Relaxed point defects in SiO2 (Immm)

Each is one defect in a periodic cell, named by the atoms that it adds and removes. Nearby atoms may have rearranged, and its site needn't be the most stable one. Unless it was free, the lattice is the bulk crystal's, which may come from another functional.

One O vacancy (O71Si36, charge +1, atomic moments summing to 0.5 μB), relaxed in r2SCAN:
107
Lattice="3.7538 7.1113 9.499 -3.7538 7.1113 -9.499 -15.0152 0 0" pbc="T T T"
O -3.77 8.342 -7.695
O -11.215 5.8 -7.42
O -11.499 8.422 -7.421
Si -3.661 7.012 -6.784
Si -11.225 7.123 -6.508
O -17.288 7.057 -5.946
O -4.907 6.943 -5.761
O -9.81 7.267 -5.734
O -12.403 6.997 -5.411
O -7.355 7.193 -4.858
O -13.179 3.634 -4.761
O -1.877 3.557 -4.75
O -14.945 7.172 -4.804
O -12.815 10.581 -4.781
O -9.382 10.664 -4.749
Si -16.523 7.118 -4.537
Si -5.807 7.087 -4.425
Si -8.906 7.172 -4.396
Si -13.444 7.106 -4.198
O -1.927 8.53 -3.801
O -1.938 5.908 -3.568
O -5.359 8.425 -3.61
O -9.238 5.85 -3.541
O -5.591 5.803 -3.477
Si -2.188 10.066 -3.517
Si -9.678 4.309 -3.366
Si -2.183 4.31 -3.352
O -9.185 8.423 -3.42
Si -5.31 10.027 -3.442
O -3.717 10.468 -3.354
Si -5.282 4.219 -3.332
Si -12.827 4.264 -3.313
O -13.326 5.804 -3.258
O -13.166 8.429 -3.311
Si -12.673 9.967 -3.289
Si -9.593 9.976 -3.309
O -11.248 4.202 -3.031
O -3.719 4.042 -2.942
O -11.137 10.09 -2.844
O -1.192 10.772 -2.509
O -13.589 10.802 -2.258
O -13.591 3.452 -2.151
O -8.84 3.625 -2.178
O -6.195 3.58 -2.168
O -1.208 3.77 -2.184
O -8.684 10.694 -2.203
O -6.046 10.55 -2.113
O -15.146 1.38 -1.747
Si -7.537 2.858 -1.613
Si -14.945 11.398 -1.639
Si -7.361 11.375 -1.591
Si -14.986 2.97 -1.506
O -0.076 10.981 -0.096
O -7.584 2.916 -0.008
O -7.43 11.308 0.007
O -14.939 3.243 0.094
Si -0.029 11.254 1.504
Si -7.654 2.847 1.59
Si -0.069 2.826 1.637
Si -7.478 11.365 1.612
O 0.131 12.844 1.745
O -8.968 3.674 2.111
O -1.424 10.772 2.149
O -6.331 3.525 2.205
O -13.808 10.455 2.182
O -8.822 10.645 2.167
O -6.176 10.596 2.178
O -1.424 3.422 2.257
O -13.821 3.451 2.506
O -3.877 4.132 2.843
O -11.297 10.183 2.941
O -3.767 10.023 3.028
Si -5.421 4.243 3.31
Si -2.341 4.256 3.287
O -1.849 5.795 3.308
O -1.689 8.42 3.257
Si -9.734 10.005 3.33
Si -2.188 9.959 3.311
O -11.298 3.757 3.353
Si -9.705 4.197 3.44
O -5.831 5.795 3.424
Si -12.833 9.915 3.351
Si -5.337 9.91 3.364
Si -12.827 4.158 3.515
O -9.425 8.421 3.475
O -5.774 8.368 3.533
O -9.655 5.8 3.609
O -13.078 8.317 3.566
O -13.088 5.694 3.798
Si -1.571 7.117 4.196
Si -6.108 7.05 4.395
Si -9.207 7.138 4.423
Si 1.507 7.106 4.535
O -5.632 10.662 4.75
O -2.2 3.643 4.78
O -0.071 7.051 4.802
O -1.837 10.59 4.76
O -7.659 7.033 4.855
O -2.613 7.225 5.409
O -5.206 6.959 5.734
O -10.107 7.282 5.759
O 2.274 7.166 5.943
Si -3.791 7.101 6.507
Si -11.354 7.212 6.782
O -3.52 5.8 7.419
O -3.798 8.423 7.42
O -11.244 5.882 7.693

One O vacancy (O71Si36, charge +2), relaxed in r2SCAN:
107
Lattice="3.7538 7.1113 9.499 -3.7538 7.1113 -9.499 -15.0152 0 0" pbc="T T T"
O -11.361 5.822 -7.561
O -3.937 8.326 -7.615
O -11.282 8.434 -7.324
O -3.311 5.77 -7.229
Si -11.292 7.044 -6.521
Si -3.752 7.147 -6.524
O -5.127 6.912 -5.725
O -9.959 6.946 -5.613
O -12.606 7.012 -5.568
O -2.567 7.644 -5.514
O -16.85 3.593 -4.722
O -9.387 3.552 -4.744
O -15.091 7.189 -4.723
O -7.515 7.257 -4.691
O -13.501 10.601 -4.662
O -5.842 3.474 -4.575
Si -13.53 7.057 -4.259
Si -9.074 7.101 -4.273
Si -5.959 7.072 -4.344
Si -16.625 7.247 -4.285
O -5.396 8.396 -3.584
O -2.111 5.935 -3.528
Si -5.307 9.987 -3.46
Si -12.796 4.194 -3.426
Si -2.269 4.324 -3.35
O -13.354 5.719 -3.377
O -9.258 5.794 -3.35
O -5.687 5.817 -3.381
O -9.525 8.408 -3.433
Si -9.794 9.998 -3.354
Si -9.686 4.234 -3.309
O -13.183 8.344 -3.341
Si -12.925 9.933 -3.289
Si -5.384 4.234 -3.227
O -1.747 8.522 -3.205
O -11.372 10.266 -3.113
O -3.799 4.006 -2.993
O -11.262 4.127 -2.947
O -3.792 10.282 -2.806
Si -2.31 9.856 -2.638
O -6.373 10.588 -2.456
O -13.713 3.295 -2.443
O -8.849 3.497 -2.152
O -1.294 3.831 -2.167
O -13.764 10.56 -2.052
O -8.971 10.667 -2.138
O -6.199 3.644 -1.978
O -1.357 10.868 -1.956
Si -15.103 2.832 -1.774
Si -7.584 11.373 -1.696
Si -7.524 2.834 -1.514
Si -14.91 11.466 -1.398
O -14.951 2.861 -0.165
O -7.365 11.274 -0.113
O -7.625 2.907 0.091
O 0.031 11.332 0.181
Si -0.1 2.741 1.41
Si -7.479 11.385 1.49
Si -7.44 2.844 1.679
Si 0.098 11.37 1.793
O -13.696 3.368 2.043
O -1.291 3.64 1.988
O -8.797 10.567 1.963
O -6.046 3.525 2.135
O -6.152 10.755 2.158
O -13.733 10.377 2.251
O -8.643 3.681 2.395
O -1.319 10.899 2.4
Si -12.71 4.396 2.647
O -11.225 3.959 2.762
O -3.757 10.085 2.967
O -11.199 10.252 2.996
O -3.653 4.001 3.074
Si -2.091 4.286 3.241
O -13.23 5.754 3.195
Si -9.615 10.001 3.222
Si -5.231 4.238 3.33
O -1.784 5.866 3.302
O -5.791 8.442 3.334
Si -5.337 9.995 3.314
Si -9.711 4.246 3.419
O -5.542 5.822 3.379
O -9.346 8.414 3.392
O -1.673 8.491 3.39
Si -12.714 9.933 3.413
Si -2.217 10.021 3.421
O -9.634 5.833 3.587
O -12.853 8.327 3.638
Si -5.965 7.123 4.243
Si -1.476 7.143 4.249
Si 1.626 6.99 4.317
Si -9.074 7.155 4.35
O -1.516 3.59 4.601
O -9.131 10.768 4.557
O -5.615 3.574 4.749
O -7.516 6.973 4.692
O 0.083 7.038 4.723
O -12.461 6.541 5.554
O -2.41 7.13 5.553
O -5.053 7.255 5.566
O -9.907 7.304 5.731
Si -11.27 7.06 6.548
Si -3.735 7.158 6.494
O -3.79 5.798 7.346
O -11.717 8.436 7.254
O -3.658 8.41 7.496
O -11.068 5.885 7.64

One interstitial F atom (FO72Si36, charge -1), loosely relaxed in r2SCAN:
109
Lattice="3.7538 7.1113 9.499 -3.7538 7.1113 -9.499 -15.0152 0 0" pbc="T T T"
O -11.237 5.76 -7.568
O -3.692 5.868 -7.495
O -3.923 8.488 -7.452
O -11.151 8.378 -7.408
Si -11.251 7.017 -6.562
Si -3.804 7.166 -6.545
O -12.645 7.035 -5.743
O -5.132 7.042 -5.642
O -2.49 7.262 -5.597
O -10.011 6.876 -5.535
O -5.62 3.885 -4.897
O -15.034 7.107 -4.728
O -7.549 7.116 -4.671
O -9.16 10.46 -4.673
O -16.701 10.683 -4.678
O -1.831 3.449 -4.554
Si -13.465 7.098 -4.355
Si -16.585 7.15 -4.272
Si -5.98 7.167 -4.277
Si -9.085 6.965 -4.213
O -13.058 8.413 -3.512
O -5.645 8.56 -3.537
Si -12.814 4.226 -3.394
Si -5.357 4.329 -3.37
O -13.107 5.815 -3.445
O -1.927 5.824 -3.432
Si -12.724 9.988 -3.368
Si -5.214 10.122 -3.439
O -9.282 5.643 -3.309
O -5.617 5.94 -3.295
O -9.516 8.235 -3.316
O -1.79 8.435 -3.319
Si -9.636 9.846 -3.259
Si -2.11 10.022 -3.268
Si -9.708 4.086 -3.186
Si -2.261 4.252 -3.226
O -11.181 10.21 -2.955
O -3.674 10.226 -2.961
O -11.296 3.977 -2.92
O -3.826 4.072 -2.924
O -13.803 3.546 -2.333
O -6.353 3.635 -2.321
O -6.127 10.822 -2.314
O -13.65 10.628 -2.224
O -8.727 10.422 -2.063
O -1.264 10.707 -2.077
O -1.404 3.671 -1.986
O -8.938 3.405 -1.945
Si -7.483 2.774 -1.569
Si -15.067 2.875 -1.586
Si -7.464 11.304 -1.557
Si -14.909 11.385 -1.55
O -7.274 2.891 0.026
O -14.86 2.971 0.002
O -7.288 11.067 0.03
O -14.81 11.24 0.046
Si -7.348 2.815 1.628
Si 0.015 2.925 1.607
Si -7.522 11.287 1.605
Si -0.017 11.405 1.634
O -8.969 10.683 2.019
O -1.442 10.772 2.044
O -8.674 3.596 2.137
O -1.231 3.834 2.065
O -13.621 3.463 2.257
O -6.038 3.5 2.265
O -6.38 10.519 2.438
O -13.857 10.621 2.412
O -11.147 3.896 2.93
O -3.637 4.13 3.035
O -11.348 10.294 3.019
O -3.825 10.316 2.979
Si -12.687 4.184 3.345
Si -9.612 4.233 3.283
Si -2.074 4.518 3.288
O -9.516 8.436 3.308
Si -9.778 10.028 3.252
Si -2.242 10.106 3.295
Si -5.18 4.179 3.45
O -12.944 5.772 3.359
O -9.412 5.834 3.368
O -1.863 6.084 3.351
O -1.919 8.547 3.425
O -5.446 8.279 3.476
O -13.074 8.353 3.519
Si -12.863 9.946 3.473
Si -5.299 9.889 3.451
O -5.714 5.685 3.66
Si -9.129 7.169 4.232
Si 1.564 6.988 4.315
Si -5.992 7.079 4.416
Si -1.562 7.332 4.524
O -1.6 3.722 4.633
O -7.58 7.254 4.638
O -9.274 10.71 4.631
O -9.227 3.596 4.714
O 0.031 6.857 4.661
O -5.574 10.436 4.947
O -2.764 6.695 5.528
O -9.988 7.194 5.598
O -12.605 6.911 5.697
F -1.28 8.511 5.728
O -5.326 7.122 5.882
Si -3.881 6.998 6.63
Si -11.278 7.102 6.574
O -3.668 8.338 7.504
O -11.397 8.438 7.465
O -11.105 5.84 7.564
O -3.976 5.757 7.673

One interstitial F atom (FO72Si36, charge +1), loosely relaxed in r2SCAN:
109
Lattice="3.7538 7.1113 9.499 -3.7538 7.1113 -9.499 -15.0152 0 0" pbc="T T T"
O -3.449 5.822 -7.514
O -11.293 8.411 -7.476
O -3.969 8.389 -7.495
O -11.475 5.762 -7.285
Si -3.704 7.08 -6.555
Si -11.289 7.144 -6.482
O -9.9 7.122 -5.655
O -2.399 7.415 -5.672
O -4.987 6.83 -5.622
O -12.533 7.3 -5.456
O -9.223 3.759 -4.879
O -16.68 3.603 -4.768
O -7.437 6.986 -4.754
O -2.194 10.597 -4.819
O -15.036 6.976 -4.693
O -13.216 10.502 -4.611
O -5.576 10.734 -4.585
Si -5.895 6.964 -4.286
Si -8.987 7.137 -4.323
Si -16.584 7.193 -4.302
Si -13.506 7.093 -4.198
Si -12.633 4.21 -3.651
O -2.138 5.891 -3.528
O -5.525 8.323 -3.505
O -9.18 8.517 -3.511
Si -9.585 4.293 -3.405
Si -2.217 4.289 -3.42
O -13.12 5.711 -3.426
O -9.396 5.897 -3.361
Si -5.327 4.108 -3.281
O -5.604 5.703 -3.318
O -1.741 8.476 -3.342
Si -9.758 10.008 -3.281
Si -2.237 10.017 -3.302
O -13.345 8.311 -3.161
Si -12.874 9.861 -3.166
Si -5.294 9.895 -3.229
O -3.73 3.837 -3.118
O -11.155 3.957 -3.123
O -13.637 3.161 -2.774
O -11.303 9.942 -2.84
O -3.758 10.118 -2.78
O -8.707 3.574 -2.277
O -1.28 10.854 -2.321
O -1.24 3.82 -2.185
O -6.282 10.428 -2.08
O -8.903 10.738 -2.125
O -6.086 3.432 -2.031
O -13.671 10.646 -2.014
Si -15.1 2.87 -1.654
Si -7.503 11.405 -1.661
Si -7.496 2.812 -1.519
Si -15.002 11.406 -1.526
O -13.609 3.474 -1.271
O -7.465 11.613 -0.071
O -7.634 3.037 0.065
F -0.489 2.951 0.123
O -0.14 11.192 0.058
Si -7.518 11.427 1.521
Si 0.021 11.372 1.645
Si -7.565 2.877 1.663
Si -0.182 2.847 1.804
O -8.775 10.452 1.861
O -13.788 3.543 2.079
O -6.149 10.76 2.067
O -6.226 3.6 2.22
O -13.76 10.489 2.209
O -8.858 3.59 2.329
O -1.436 3.642 2.341
O -1.354 10.928 2.353
O -11.223 10.144 2.823
O -3.756 9.993 2.852
O -11.351 3.848 3.092
Si -9.652 9.901 3.088
O -3.85 3.997 3.242
Si -5.319 10.036 3.243
Si -12.908 4.17 3.327
O -1.631 8.487 3.29
Si -12.743 9.926 3.321
Si -2.221 9.997 3.336
Si -5.426 4.315 3.42
O -13.162 5.76 3.382
O -5.654 5.916 3.397
O -9.388 8.336 3.367
O -5.895 8.538 3.441
Si -9.806 4.142 3.502
Si -2.308 4.307 3.546
O -2.028 5.889 3.55
O -13.013 8.357 3.573
O -9.624 5.737 3.702
Si -6.048 7.19 4.316
Si -1.527 7.231 4.301
Si 1.567 7.021 4.357
Si -9.144 7.112 4.397
O -9.178 10.767 4.388
O -5.927 3.738 4.841
O -7.586 7.04 4.8
O 0.009 7.053 4.763
O -2.12 10.565 4.847
O -5.098 7.269 5.618
O -2.453 7.519 5.586
O -12.598 6.873 5.727
O -10.006 7.377 5.749
Si -3.747 7.206 6.506
Si -11.308 7.112 6.662
O -3.577 5.73 7.122
O -11.559 8.428 7.608
O -11.102 5.877 7.66
O -3.816 8.337 7.657

B in place of one Si atom (BO72Si35, charge -1), loosely relaxed in r2SCAN:
108
Lattice="3.7538 7.1113 9.499 -3.7538 7.1113 -9.499 -15.0152 0 0" pbc="T T T"
O -3.64 5.841 -7.652
O -3.72 8.439 -7.584
O -11.318 5.802 -7.464
O -11.346 8.417 -7.398
Si -3.696 7.116 -6.666
Si -11.303 7.087 -6.495
O -5.051 7.038 -5.773
O -2.402 7.119 -5.713
O -9.946 7.068 -5.614
O -12.597 7.04 -5.54
O -13.06 3.633 -4.819
O -7.465 7.23 -4.793
O -12.964 10.597 -4.758
O -9.38 3.523 -4.7
O -15.053 7.302 -4.67
O -1.931 10.46 -4.691
O -9.44 10.662 -4.722
Si -5.892 7.141 -4.398
Si -8.998 7.13 -4.306
Si -16.638 7.232 -4.288
Si -13.526 7.145 -4.218
O -5.664 5.81 -3.504
O -1.857 5.821 -3.495
O -5.465 8.421 -3.534
Si -2.213 4.259 -3.389
O -9.21 5.805 -3.406
O -9.384 8.4 -3.391
O -2.108 8.443 -3.399
B -2.233 9.907 -3.357
Si -5.313 4.246 -3.333
Si -12.832 4.264 -3.348
Si -9.685 4.266 -3.303
O -13.328 5.799 -3.339
O -13.051 8.396 -3.317
Si -12.76 9.987 -3.273
Si -9.687 9.984 -3.28
Si -5.112 10 -3.335
O -11.261 4.192 -2.985
O -3.599 10.267 -2.983
O -3.759 4.068 -2.938
O -11.217 10.213 -2.836
O -1.317 10.446 -2.359
O -1.272 3.548 -2.286
O -13.649 3.432 -2.244
O -6.223 3.61 -2.16
O -8.724 10.648 -2.181
O -13.692 10.721 -2.203
O -8.872 3.541 -2.118
O -6.074 10.564 -2.146
Si -15.155 11.265 -1.718
Si -15.009 2.843 -1.588
Si -7.517 2.84 -1.577
Si -7.375 11.34 -1.617
O -0.13 11.177 -0.094
O -7.499 2.911 0.024
O -15.004 3.129 -0.007
O -7.427 11.285 -0.009
Si -0.012 11.383 1.486
Si -7.529 2.846 1.626
Si 0.021 2.909 1.593
Si -7.522 11.364 1.587
O -13.724 10.602 2.062
O -8.862 10.607 2.093
O -6.176 3.526 2.187
O -13.703 3.634 2.223
O -8.824 3.647 2.157
O -1.34 3.55 2.188
O -6.224 10.649 2.231
O -1.343 10.802 2.205
O -3.76 4.006 3.035
O -11.294 10.232 3
O -3.762 10.197 2.992
O -11.256 3.901 3.089
O -1.91 5.842 3.342
O -13.141 8.369 3.323
O -1.806 8.442 3.269
Si -12.868 9.964 3.269
Si -9.73 9.999 3.311
Si -2.189 10.011 3.31
Si -9.712 4.206 3.385
Si -5.319 4.218 3.358
Si -2.194 4.249 3.356
O -5.674 5.794 3.418
O -5.632 8.39 3.45
Si -5.311 9.97 3.365
Si -12.819 4.129 3.497
O -9.476 5.804 3.514
O -9.433 8.417 3.453
O -13.027 5.746 3.611
Si -1.545 7.151 4.205
Si -5.993 7.086 4.33
Si 1.565 7.122 4.316
Si -9.118 7.121 4.368
O -0.009 7.114 4.682
O 1.729 10.644 4.674
O -1.833 3.649 4.798
O -7.548 7.112 4.758
O -1.873 10.577 4.788
O -2.48 7.238 5.517
O -5.112 7.049 5.683
O -9.979 7.172 5.729
O -12.622 7.353 5.68
Si -3.73 7.108 6.524
Si -11.333 7.129 6.628
O -11.442 5.741 7.408
O -3.59 5.779 7.414
O -3.747 8.399 7.482
O -11.293 8.356 7.679

B in place of one Si atom (BO72Si35, charge +1, atomic moments summing to 1.8 μB), loosely relaxed in r2SCAN:
108
Lattice="3.7538 7.1113 9.499 -3.7538 7.1113 -9.499 -15.0152 0 0" pbc="T T T"
O -3.603 8.417 -7.551
O -3.561 5.813 -7.526
O -11.35 5.8 -7.401
O -11.373 8.419 -7.399
Si -3.67 7.128 -6.609
Si -11.369 7.109 -6.48
O -5.016 7.116 -5.734
O -12.71 7.09 -5.555
O -2.369 7.132 -5.606
O -10.077 7.119 -5.519
O -7.515 7.114 -4.961
O -9.481 3.524 -4.704
O -13.028 3.594 -4.716
O -15.183 6.955 -4.706
O -13.031 10.635 -4.728
O -9.49 10.695 -4.697
B -16.594 7.093 -4.388
Si -5.989 7.121 -4.442
Si -9.005 7.114 -4.322
Si -13.607 7.077 -4.226
O -1.897 8.317 -3.678
O -5.711 5.816 -3.54
O -1.837 5.933 -3.548
O -5.707 8.425 -3.546
Si -2.193 4.328 -3.429
O -9.193 5.803 -3.405
O -13.398 8.423 -3.374
O -9.189 8.417 -3.395
Si -2.237 9.906 -3.448
Si -12.79 4.247 -3.263
Si -9.67 4.267 -3.287
Si -5.3 4.28 -3.303
O -13.315 5.789 -3.313
Si -12.819 9.942 -3.29
Si -9.691 9.947 -3.283
Si -5.314 9.968 -3.302
O -11.233 4.227 -2.884
O -3.716 4.255 -2.912
O -11.262 9.947 -2.904
O -3.743 10.036 -2.908
O -1.207 3.673 -2.357
O -1.221 10.489 -2.348
O -13.615 3.458 -2.131
O -8.807 3.537 -2.148
O -6.156 3.649 -2.103
O -6.196 10.579 -2.112
O -13.634 10.723 -2.14
O -8.849 10.693 -2.137
Si -7.465 2.848 -1.567
Si -15.025 2.858 -1.623
Si -15.038 11.328 -1.63
Si -7.498 11.377 -1.568
O -7.49 2.916 0.03
O -0.145 3.028 -0.035
O -0.14 11.203 -0.032
O -7.504 11.306 0.03
Si -7.517 2.847 1.629
Si 0.008 2.872 1.553
Si -7.507 11.372 1.628
Si 0.022 11.357 1.557
O -13.667 3.635 2.032
O -13.651 10.599 2.03
O -6.166 3.516 2.206
O -8.813 3.645 2.176
O -8.797 10.576 2.19
O -6.151 10.7 2.195
O -1.305 3.462 2.269
O -1.293 10.774 2.274
O -11.261 3.904 3.081
O -3.746 3.949 3.098
O -11.246 10.323 3.079
O -3.732 10.275 3.106
Si -12.824 4.232 3.265
O -13.061 5.821 3.345
O -1.871 5.814 3.302
O -1.854 8.419 3.311
Si -12.811 10.014 3.274
Si -9.704 4.223 3.377
Si -5.313 4.214 3.377
Si -2.187 4.233 3.373
O -5.602 5.804 3.408
O -13.075 8.431 3.366
O -5.597 8.415 3.402
Si -9.693 10.002 3.388
Si -5.302 10.004 3.371
Si -2.171 9.999 3.381
O -9.49 5.814 3.501
O -9.488 8.411 3.516
Si -1.535 7.11 4.203
Si 1.583 7.117 4.228
Si -5.943 7.112 4.291
Si -9.082 7.107 4.372
O 1.659 3.55 4.641
O 0.024 7.105 4.628
O 1.687 10.739 4.632
O -7.506 7.11 4.701
O -1.791 3.705 4.847
O -1.765 10.534 4.852
O -2.424 7.109 5.544
O -12.557 7.118 5.579
O -5.07 7.118 5.65
O -9.897 7.099 5.771
Si -3.709 7.112 6.524
Si -11.295 7.101 6.578
O -11.398 5.774 7.484
O -3.673 5.803 7.455
O -11.371 8.404 7.516
O -3.649 8.425 7.45

B in place of one Si atom (BO72Si35, atomic moments summing to 0.9 μB), loosely relaxed in r2SCAN:
108
Lattice="3.7538 7.1113 9.499 -3.7538 7.1113 -9.499 -15.0152 0 0" pbc="T T T"
O -3.6 5.818 -7.574
O -3.586 8.407 -7.557
O -11.358 5.803 -7.392
O -11.373 8.419 -7.391
Si -3.627 7.106 -6.602
Si -11.377 7.111 -6.46
O -5.018 7.106 -5.767
O -2.368 7.085 -5.613
O -12.703 7.104 -5.539
O -10.065 7.117 -5.523
O -7.507 7.107 -4.971
O -13.019 3.6 -4.718
O -15.19 7.06 -4.724
O -13.008 10.641 -4.724
O -9.49 10.696 -4.695
Si -5.968 7.108 -4.469
B -16.606 7.108 -4.394
Si -8.99 7.11 -4.328
Si -13.647 7.103 -4.229
O -5.713 5.802 -3.558
O -1.868 5.94 -3.567
O -1.848 8.302 -3.611
O -5.71 8.414 -3.56
Si -2.21 4.363 -3.438
O -9.183 5.799 -3.407
O -13.376 8.431 -3.353
O -9.173 8.416 -3.399
Si -2.211 9.861 -3.444
Si -12.804 4.274 -3.267
Si -9.68 4.269 -3.286
Si -5.295 4.268 -3.303
O -13.335 5.803 -3.324
Si -12.814 9.948 -3.279
Si -9.685 9.942 -3.282
Si -5.295 9.949 -3.302
O -11.241 4.242 -2.882
O -3.728 4.212 -2.901
O -11.25 9.951 -2.892
O -3.729 10.009 -2.903
O -1.206 3.694 -2.372
O -1.211 10.523 -2.368
O -13.617 3.47 -2.133
O -8.822 3.526 -2.148
O -6.172 3.651 -2.103
O -6.183 10.561 -2.106
O -8.836 10.691 -2.139
O -13.618 10.756 -2.141
Si -7.473 2.847 -1.57
Si -15.036 2.881 -1.627
Si -15.041 11.339 -1.633
Si -7.481 11.368 -1.571
O -7.498 2.905 0.032
O -0.152 3.04 -0.034
O -0.153 11.18 -0.041
O -7.501 11.314 0.032
Si 0.014 11.369 1.548
Si -7.521 2.845 1.634
Si 0.017 2.854 1.556
Si -7.514 11.376 1.633
O -13.665 3.641 2.031
O -13.662 10.593 2.023
O -6.165 3.515 2.207
O -8.81 3.655 2.18
O -8.802 10.573 2.189
O -6.157 10.701 2.199
O -1.299 3.452 2.278
O -1.296 10.764 2.274
O -11.26 3.898 3.093
O -3.741 3.947 3.103
O -11.258 10.33 3.088
O -3.737 10.267 3.105
Si -12.831 4.219 3.282
O -13.052 5.817 3.347
O -1.871 5.807 3.299
O -1.866 8.409 3.3
Si -12.83 10.022 3.278
Si -9.707 4.223 3.388
Si -5.309 4.211 3.379
Si -2.176 4.222 3.38
O -5.603 5.801 3.407
O -13.068 8.429 3.358
O -5.601 8.413 3.4
Si -9.707 10.01 3.394
Si -5.305 10.003 3.373
Si -2.171 9.994 3.379
O -9.495 5.818 3.507
O -9.494 8.416 3.519
Si -1.53 7.107 4.194
Si 1.595 7.117 4.224
Si -5.945 7.11 4.291
Si -9.09 7.113 4.377
O 1.648 3.54 4.647
O 0.029 7.105 4.614
O 1.655 10.724 4.635
O -7.508 7.111 4.699
O -5.738 10.63 4.797
O -1.79 3.71 4.862
O -1.782 10.508 4.86
O -2.419 7.107 5.538
O -12.553 7.121 5.579
O -5.067 7.114 5.648
O -9.895 7.11 5.78
Si -3.702 7.108 6.519
Si -11.297 7.112 6.589
O -3.659 5.795 7.445
O -3.651 8.419 7.449
O -11.384 5.796 7.506
O -11.375 8.423 7.515

F in place of one O atom (FO71Si36, charge +1), relaxed in r2SCAN:
108
Lattice="3.7538 7.1113 9.499 -3.7538 7.1113 -9.499 -15.0152 0 0" pbc="T T T"
O -11.272 5.805 -7.638
O -3.964 8.311 -7.583
O -3.407 5.731 -7.356
O -11.285 8.41 -7.354
Si -11.247 7.009 -6.572
Si -3.75 7.083 -6.553
O -9.901 6.921 -5.678
O -5.092 6.859 -5.687
O -12.554 6.907 -5.621
O -2.507 7.467 -5.578
O -12.895 3.672 -4.888
O -15.019 7.248 -4.776
O -9.483 3.548 -4.702
O -7.489 7.286 -4.697
F -16.646 10.665 -4.705
O -13.418 10.683 -4.699
O -5.615 3.509 -4.638
O -1.887 3.482 -4.609
Si -13.47 7.08 -4.311
Si -9.052 7.103 -4.316
Si -5.936 7.08 -4.324
Si -16.558 7.22 -4.31
O -5.366 8.393 -3.558
O -1.911 5.878 -3.519
O -13.021 8.387 -3.472
O -9.56 8.402 -3.502
Si -5.258 9.997 -3.511
Si -12.805 4.245 -3.382
O -13.345 5.775 -3.367
O -9.243 5.811 -3.373
O -5.741 5.812 -3.354
Si -12.827 9.984 -3.359
Si -9.712 10.005 -3.419
Si -9.711 4.267 -3.279
Si -2.216 4.307 -3.261
O -1.769 8.493 -3.295
Si -5.333 4.251 -3.232
O -11.273 10.363 -3.181
O -3.695 10.372 -3.155
Si -2.156 10.018 -3.149
O -3.764 4.13 -2.869
O -11.275 4.19 -2.885
O -13.712 3.358 -2.389
O -6.192 10.619 -2.377
O -8.833 10.601 -2.208
O -8.852 3.531 -2.138
O -6.196 3.571 -2.061
O -1.293 3.766 -2.052
O -13.677 10.542 -2.103
O -1.286 10.835 -2.122
Si -7.483 11.317 -1.677
Si -15.042 2.844 -1.642
Si -7.531 2.812 -1.554
Si -14.891 11.391 -1.474
O -7.371 11.143 -0.089
O -14.81 2.925 -0.045
O -7.591 2.87 0.049
O -14.937 11.192 0.11
Si -0.059 2.754 1.525
Si -7.495 11.341 1.5
Si -7.496 2.823 1.644
Si 0.071 11.304 1.719
O -1.342 3.617 1.967
O -8.869 10.648 2.005
O -6.128 3.527 2.133
O -6.22 10.648 2.203
O -13.77 3.326 2.347
O -8.76 3.614 2.289
O -13.779 10.366 2.33
O -1.363 10.816 2.27
O -11.282 4.083 2.841
O -3.723 4.26 2.856
O -11.253 10.329 3.072
O -3.78 10.258 3.071
Si -12.813 4.253 3.179
Si -2.154 4.314 3.178
Si -5.28 4.285 3.271
O -1.661 5.842 3.338
Si -9.669 10.057 3.268
Si -9.736 4.286 3.356
O -13.338 5.721 3.431
O -5.796 5.807 3.396
O -5.625 8.41 3.438
O -9.418 8.465 3.383
O -1.86 8.461 3.37
Si -5.343 9.999 3.379
Si -2.221 10.041 3.398
O -9.47 5.861 3.494
Si -12.751 9.909 3.482
O -12.817 8.295 3.658
Si -6.02 7.117 4.313
Si -9.114 7.201 4.33
Si -1.516 7.161 4.26
Si 1.567 7.029 4.418
O -1.821 3.5 4.539
O -5.445 3.543 4.695
O -7.568 7.185 4.774
O 0.021 7.255 4.779
O -2.478 7.061 5.543
O -5.117 7.043 5.645
O -12.605 6.669 5.747
O -10.025 7.27 5.663
Si -3.766 7.078 6.525
Si -11.295 7.063 6.63
O -11.582 8.417 7.448
O -3.732 8.39 7.447
O -3.728 5.773 7.462
O -11.021 5.841 7.65
